Relaxed surfaces of MgB9N (R-3m)

Miller indices refer to the conventional cell with roughly a = 5.5 Å, c = 20.1 Å. A slab's termination, or an adsorbate's site, needn't be the most stable one. Unless it was free, the lattice is the bulk crystal's, which may come from another functional.

A (0001) slab (36 B, 4 Mg and 4 N atoms), relaxed in r2SCAN:
44
Lattice="5.4778 0 0 -2.7389 4.7439 0 0 0 26.4757" pbc="T T F"
Mg 0 0 7.242
B 2.739 0.644 7.373
B 1.927 2.05 7.373
B 3.55 2.05 7.373
B -0.883 2.653 8.532
B 0.883 2.653 8.532
B 0 4.183 8.532
N 0 0 9.315
B 0 1.48 9.598
B -1.457 4.004 9.598
B 1.457 4.004 9.598
B 2.739 0.1 10.228
B 1.456 2.322 10.228
B 4.022 2.322 10.228
N 2.739 1.581 10.559
B 0 2.142 11.265
B -0.884 3.673 11.265
B 0.884 3.673 11.265
B 0 1.006 12.516
B -1.868 4.241 12.516
B 1.868 4.241 12.516
Mg 2.739 1.581 12.649
Mg 0 3.163 13.826
B 0.871 0.503 13.96
B 4.607 0.503 13.96
B 2.739 3.738 13.96
B 1.855 1.071 15.211
B 3.623 1.071 15.211
B 2.739 2.602 15.211
N 0 3.163 15.917
B -1.283 2.422 16.247
B 1.283 2.422 16.247
B 0 4.644 16.247
B 1.282 0.74 16.877
B 4.196 0.74 16.877
B 2.739 3.264 16.877
N 0 0 17.161
B 2.739 0.561 17.943
B 1.855 2.091 17.943
B 3.622 2.091 17.943
B -0.812 2.694 19.102
B 0.812 2.694 19.102
B 0 4.1 19.102
Mg 0 0 19.234

A (10-11) slab (54 B, 6 Mg and 6 N atoms), relaxed in r2SCAN:
66
Lattice="5.4778 0 0 -2.7389 6.8474 0 0 0 26.9697" pbc="T T F"
B 0 5.705 7.428
B 0.829 1.315 7.474
B 4.649 1.315 7.474
B 0 2.656 7.501
N 2.739 4.711 7.536
Mg 2.739 2.713 7.631
B 1.794 0.113 8.011
B 3.684 0.113 8.011
B 0 4.202 8.136
B -1.527 5.203 8.122
B 1.527 5.203 8.122
B 2.739 0.463 9.546
B -1.46 6.26 9.621
B 1.46 6.26 9.621
B -0.892 4.549 9.672
B 0.892 4.549 9.672
Mg 0 1.95 9.866
N 2.739 6.733 10.268
B 2.739 1.949 10.356
B 1.873 3.462 10.515
B 3.604 3.462 10.515
B 0 5.832 10.556
B 1.868 2.292 11.832
B 3.609 2.292 11.832
B 2.739 6.767 11.785
B 2.739 3.811 11.993
N 0 5.848 12.084
Mg 0 3.822 12.603
B 0.888 1.198 12.676
B 4.59 1.198 12.676
B -1.282 6.342 12.739
B 1.282 6.342 12.739
B 2.739 5.295 12.806
B 1.457 0.506 14.231
B 4.021 0.506 14.231
B 0 1.553 14.164
B -1.851 5.649 14.294
B 1.851 5.649 14.294
Mg 2.739 3.026 14.367
N 2.739 0.999 14.886
B 0 3.037 14.977
B -0.871 4.555 15.138
B 0.871 4.555 15.138
B 0 0.08 15.185
B 2.739 1.016 16.413
B -0.865 3.385 16.455
B 0.865 3.385 16.455
B 0 4.898 16.613
N 0 0.115 16.701
Mg 2.739 4.897 17.104
B 1.279 0.587 17.348
B 4.199 0.587 17.348
B 1.847 2.298 17.297
B 3.631 2.298 17.297
B 0 6.385 17.423
B 1.212 1.644 18.848
B 4.266 1.644 18.848
B 2.739 2.645 18.834
B -0.945 6.734 18.959
B 0.945 6.734 18.959
Mg 0 4.134 19.339
N 0 2.136 19.433
B 2.739 1.142 19.542
B 2.739 4.192 19.468
B -1.91 5.532 19.496
B 1.91 5.532 19.496

A (01-18) slab (90 B, 10 Mg and 10 N atoms), relaxed in r2SCAN:
110
Lattice="5.4778 0 0 0 14.2976 0 0 0 24.5625" pbc="T T F"
Mg 0 1.217 7.541
B 0.84 5.187 7.535
B 4.637 5.187 7.535
B 2.739 7.763 7.472
B 0 10.214 7.644
B 1.437 11.335 7.611
B 4.041 11.335 7.611
B 0 3.824 7.663
B 0.858 12.923 7.706
B 4.62 12.923 7.706
N 0 8.821 7.768
B 2.739 1.171 7.89
Mg 2.739 3.536 7.866
N 2.739 10.71 7.932
B 1.805 6.459 7.984
B 3.672 6.459 7.984
B 1.262 8.19 8.254
B 4.216 8.19 8.254
B 2.739 9.244 8.408
B 1.865 14.055 8.473
B 3.613 14.055 8.473
B 0 11.616 8.57
B 1.877 1.251 9.422
B 3.6 1.251 9.422
B 0 3.677 9.473
B 2.739 5.947 9.466
B 1.272 7.023 9.63
B 4.206 7.023 9.63
N 2.739 4.504 9.857
B 1.854 8.705 9.894
B 3.624 8.705 9.894
Mg 2.739 11.824 9.87
B 2.739 14.181 10.031
Mg 0 13.83 10.127
B 0.888 2.328 10.238
B 4.59 2.328 10.238
B 0 11.112 10.15
N 0 6.524 10.268
B 1.455 4.001 10.484
B 4.022 4.001 10.484
B 2.739 7.364 10.597
B 0 5.042 10.651
B 0.874 9.758 10.789
B 4.604 9.758 10.789
B 0.876 11.301 11.635
B 4.602 11.301 11.635
B 0 1.793 11.704
B 2.739 13.739 11.69
B 1.455 2.835 11.865
B 4.023 2.835 11.865
N 0 0.309 12.071
B 0.887 4.517 12.113
B 4.591 4.517 12.113
Mg 0 7.428 12.15
B 2.739 6.967 12.246
B 0 9.955 12.317
Mg 2.739 9.494 12.413
B 1.852 12.404 12.449
B 3.625 12.404 12.449
N 2.739 2.315 12.491
B 1.284 14.087 12.697
B 4.194 14.087 12.697
B 2.739 0.831 12.858
B 0 3.183 12.872
B 1.863 5.621 12.928
B 3.615 5.621 12.928
B 1.865 7.163 13.774
B 3.613 7.163 13.774
B 2.739 11.88 13.912
B 0 9.558 13.965
B 1.284 12.92 14.079
B 4.194 12.92 14.079
B 1.851 0.296 14.324
B 3.627 0.296 14.324
N 2.739 10.398 14.294
Mg 2.739 3.092 14.435
B 2.739 5.81 14.412
B 0 2.741 14.531
Mg 0 5.098 14.693
B 0.885 8.217 14.668
B 4.592 8.217 14.668
N 0 12.418 14.705
B 1.467 9.899 14.933
B 4.011 9.899 14.933
B 0.861 1.373 15.141
B 4.616 1.373 15.141
B 0 10.975 15.097
B 2.739 13.244 15.09
B 2.739 5.305 15.993
B 0.874 2.867 16.089
B 4.604 2.867 16.089
B 0 7.678 16.154
B 1.477 8.731 16.309
B 4.001 8.731 16.309
N 0 6.211 16.63
B 0.934 10.463 16.578
B 4.544 10.463 16.578
B 0 1.453 16.673
Mg 0 13.385 16.696
N 2.739 8.101 16.794
B 1.881 3.998 16.857
B 3.597 3.998 16.857
B 2.739 6.708 16.919
B 2.739 13.097 16.9
Mg 2.739 1.407 17.022
B 1.302 5.587 16.951
B 4.176 5.587 16.951
B 1.898 11.735 17.027
B 3.579 11.735 17.027
B 0 9.159 17.09

A (01-18) slab (90 B, 10 Mg and 10 N atoms), relaxed in r2SCAN:
110
Lattice="5.4778 0 0 0 14.2976 0 0 0 24.5625" pbc="T T F"
Mg 0 1.055 7.465
B 0.849 5.173 7.549
B 4.629 5.173 7.549
B 2.739 7.763 7.474
B 0 10.217 7.626
B 1.435 11.324 7.611
B 4.043 11.324 7.611
B 0 3.826 7.67
B 0.859 12.916 7.704
B 4.619 12.916 7.704
N 0 8.819 7.765
B 2.739 1.149 7.879
Mg 2.739 3.495 7.901
N 2.739 10.706 7.942
B 1.808 6.454 7.989
B 3.67 6.454 7.989
B 1.259 8.189 8.253
B 4.219 8.189 8.253
B 2.739 9.241 8.408
B 1.867 14.047 8.476
B 3.611 14.047 8.476
B 0 11.624 8.568
B 1.877 1.254 9.414
B 3.601 1.254 9.414
B 0 3.687 9.481
B 2.739 5.946 9.473
B 1.272 7.021 9.634
B 4.206 7.021 9.634
Mg 2.739 11.833 9.843
N 2.739 4.503 9.862
B 1.854 8.702 9.895
B 3.624 8.702 9.895
B 2.739 14.192 10.034
B 0 11.11 10.144
Mg 0 13.812 10.131
B 0.889 2.331 10.233
B 4.589 2.331 10.233
N 0 6.523 10.274
B 1.456 4.002 10.491
B 4.022 4.002 10.491
B 2.739 7.362 10.601
B 0 5.043 10.658
B 0.874 9.758 10.786
B 4.604 9.758 10.786
B 0.876 11.302 11.628
B 4.602 11.302 11.628
B 0 1.792 11.699
B 2.739 13.743 11.69
B 1.455 2.834 11.865
B 4.023 2.834 11.865
N 0 0.31 12.069
B 0.886 4.516 12.12
B 4.592 4.516 12.12
B 2.739 6.966 12.25
Mg 0 7.426 12.159
B 0 9.956 12.313
Mg 2.739 9.495 12.404
B 1.853 12.406 12.443
B 3.625 12.406 12.443
N 2.739 2.314 12.493
B 1.284 14.088 12.697
B 4.194 14.088 12.697
B 2.739 0.832 12.863
B 0 3.179 12.873
B 1.863 5.62 12.934
B 3.615 5.62 12.934
B 1.865 7.163 13.776
B 3.613 7.163 13.776
B 2.739 11.879 13.904
B 0 9.559 13.962
B 1.283 12.919 14.071
B 4.195 12.919 14.071
B 1.85 0.293 14.329
B 3.628 0.293 14.329
N 2.739 10.398 14.288
Mg 2.739 3.11 14.432
B 2.739 5.812 14.418
B 0 2.73 14.528
Mg 0 5.088 14.72
B 0.885 8.22 14.667
B 4.593 8.22 14.667
N 0 12.418 14.7
B 1.467 9.9 14.929
B 4.011 9.9 14.929
B 0.862 1.37 15.148
B 4.616 1.37 15.148
B 0 10.975 15.09
B 2.739 13.235 15.081
B 2.739 5.298 15.994
B 0.872 2.875 16.086
B 4.606 2.875 16.086
B 0 7.681 16.154
B 1.48 8.733 16.309
B 3.998 8.733 16.309
N 0 6.216 16.621
B 0.931 10.467 16.573
B 4.547 10.467 16.573
B 0 1.475 16.683
Mg 0 13.427 16.662
N 2.739 8.102 16.797
B 1.88 4.006 16.858
B 3.598 4.006 16.858
B 2.739 6.705 16.936
B 2.739 13.096 16.893
B 1.304 5.598 16.951
B 4.174 5.598 16.951
B 1.89 11.749 17.014
B 3.588 11.749 17.014
Mg 2.739 1.569 17.097
B 0 9.158 17.088

A (20-25) slab (108 B, 12 Mg and 12 N atoms), relaxed in r2SCAN:
132
Lattice="5.4778 0 0 -2.7389 15.4939 0 0 0 26.5671" pbc="T T F"
N 0 5.642 7.233
B -0.743 11.843 7.339
B 0.743 11.843 7.339
B 1.29 5.927 7.677
B 4.187 5.927 7.677
B 2.739 3.299 7.764
Mg 0 3.521 7.897
B 2.739 4.99 7.89
B 1.916 1.966 8.127
B 3.562 1.966 8.127
B 0 13.124 8.118
Mg 0 9.719 8.251
B 2.739 8.221 8.433
B -1.907 11.413 8.384
B 1.907 11.413 8.384
B 2.739 9.882 8.666
B 1.333 7.32 8.798
B 4.144 7.32 8.798
B 2.739 15.034 8.798
B 0.943 0.925 9.008
B 4.535 0.925 9.008
N 0 7.923 9.215
N 0 14.046 9.187
B 1.882 5.673 9.348
B 3.596 5.673 9.348
B 2.739 12.16 9.698
B -1.266 14.778 9.652
B 1.266 14.778 9.652
B 2.739 7.129 9.853
B -1.868 10.668 10.004
B 1.868 10.668 10.004
B 2.739 13.806 10.015
Mg 2.739 3.237 10.195
B 0 1.683 10.365
B 0.863 4.856 10.425
B 4.615 4.856 10.425
Mg 0 12.199 10.405
B 0 3.349 10.717
B 0 8.382 10.669
B 1.474 0.699 10.752
B 4.004 0.699 10.752
N 2.739 1.362 11.233
B -0.892 9.867 11.154
B 0.892 9.867 11.154
N 2.739 7.602 11.29
B -1.848 14.58 11.337
B 1.848 14.58 11.337
B 0 5.612 11.747
B -1.456 8.262 11.738
B 1.456 8.262 11.738
B 0 0.574 11.783
B 0.87 4.111 12.024
B 4.607 4.111 12.024
B 0 7.279 12.091
Mg 2.739 12.077 12.215
Mg 2.739 5.773 12.304
B 0 10.641 12.478
B -0.873 13.784 12.474
B 0.873 13.784 12.474
B 2.739 1.835 12.673
B 0 12.295 12.82
B -1.455 9.664 12.854
B 1.455 9.664 12.854
B 1.855 3.316 13.149
B 3.622 3.316 13.149
N 0 1.048 13.233
N 2.739 10.33 13.334
B -0.883 8.062 13.418
B 0.883 8.062 13.418
B 1.284 1.714 13.713
B 4.194 1.714 13.713
B 0 14.577 13.747
B 0 9.543 13.894
B 2.739 0.737 14.089
B -0.873 13.088 14.093
B 0.873 13.088 14.093
Mg 0 5.606 14.263
Mg 2.739 14.795 14.353
B 2.739 4.099 14.476
B 1.868 7.268 14.543
B 3.609 7.268 14.543
B 1.283 3.117 14.829
B 4.195 3.117 14.829
B 2.739 5.767 14.82
B 2.739 10.804 14.784
B -1.848 12.292 15.23
B 1.848 12.292 15.23
N 0 3.776 15.277
N 0 10.016 15.334
B 1.847 1.511 15.413
B 3.631 1.511 15.413
B -1.265 10.679 15.815
B 1.265 10.679 15.815
B 2.739 2.997 15.898
B 2.739 8.029 15.85
B 1.876 6.522 16.142
B 3.602 6.522 16.142
B 2.739 9.696 16.203
Mg 0 14.673 16.162
Mg 0 8.141 16.372
B 0.871 0.71 16.563
B 4.607 0.71 16.563
B 2.739 13.066 16.552
B 0 4.249 16.714
B -1.266 12.094 16.915
B 1.266 12.094 16.915
B 2.739 14.712 16.869
B -0.857 5.706 17.219
B 0.857 5.706 17.219
N 2.739 3.455 17.352
N 0 12.826 17.38
B -1.796 10.453 17.559
B 1.796 10.453 17.559
B 1.405 4.058 17.769
B 4.072 4.058 17.769
B 2.739 11.838 17.769
B 0 1.497 17.901
B 0 3.157 18.134
B -1.907 15.46 18.183
B 1.907 15.46 18.183
Mg 2.739 1.659 18.316
B -0.823 9.413 18.44
B 0.823 9.413 18.44
B 0 13.748 18.449
B 0 6.388 18.677
Mg 2.739 7.857 18.67
B 0 8.079 18.803
B 1.449 5.451 18.89
B 4.029 5.451 18.89
B -0.743 15.029 19.228
B 0.743 15.029 19.228
N 2.739 5.736 19.334
